Computed properties of BaMg2Hg3O6 (C2/m)

BaMg2Hg3O6 was built from MgHgO2 (R-3m; itself a constructed crystal) by replacing 33.3% of the Mg by Ca in an ordered pattern, then replacing Ca by Ba.

How was it computed?
We optimised the atoms and lattice with plane-wave PBEsol in our DFT code, keeping the symmetry. We then ran G0W0@PBE (VASP) and the hybrid DD-RSH-CAM+SOC (our DFT code) on the result.

Computing times, on virtual CPUs of a shared AMD EPYC server
Method | k-points | One run
PBEsol (our DFT code) | 7×7×5 | 96 s on 1 CPU
r2SCAN (our DFT code) | 7×7×5 | 58 s on 1 CPU
v2-sregTM (VASP) | 7×7×5 | not given
DD-RSH-CAM+SOC (our DFT code) | 4×4×3 | 3.5 min on 6 CPUs
HSE06 (our DFT code) | 7×7×5 | 68 s on 8 CPUs
G0W0@PBE (VASP) | 3×3×2 | not given
evGW0@PBEsol (VASP) | 3×3×2 | not given
One run is the wall time to compute the 12-atom cell from scratch, at fixed geometry with those k-points, plus any analysis of its bands, orbitals and charges, which differs between methods. One run of DD-RSH-CAM+SOC (our DFT code) leaves out the run for its permittivity.

The G0W0@PBE k-mesh misses a band edge, which was reached by a step of 0.29 eV along the PBEsol bands. DD-RSH-CAM is a range-separated dielectric-dependent hybrid on PBE, with full exact exchange at short range and a share 1/ε∞ at long range. Its range is here the published mean, and isn't fitted. By the cell's electronic permittivity in r2SCAN, 1/ε∞ is 22.7%.

What does the calculation predict?
Property | Method and value
Band gap (eV) | PBEsol gives 2.06, G0W0@PBE gives 3.28, DD-RSH-CAM+SOC gives 4.46
Formation energy (eV/atom) | PBEsol gives −1.562
Volume per atom (Å³) | PBEsol gives 15.89
Harmonic-mean hole mass (m_e) | PBEsol gives 2.51

In PBEsol the valence edge is mainly O p. The self-consistent evGW0@PBEsol in the program VASP gives a band gap of 3.49 eV.

What is known of its stability?
At 0 K, PBEsol finds no imaginary vibration at the zone centre.

Where are the atoms?
data_BaMg2Hg3O6
_symmetry_space_group_name_H-M 'C2/m'
_symmetry_Int_Tables_number 12
_cell_length_a 5.99
_cell_length_b 10.441
_cell_length_c 6.353
_cell_angle_alpha 90
_cell_angle_beta 106.22
_cell_angle_gamma 90
loop_
_atom_site_label
_atom_site_fract_x
_atom_site_fract_y
_atom_site_fract_z
O1 0.3569 0.3012 0.1807
O2 0.452 0 0.1807
Ba1 0 0 0
Mg1 0 0.3334 0
Hg1 0 0.5 0.5
Hg2 0 0.1939 0.5

Ba has 6 O at 2.63 Å; Mg has 6 O at 2.14 to 2.15 Å.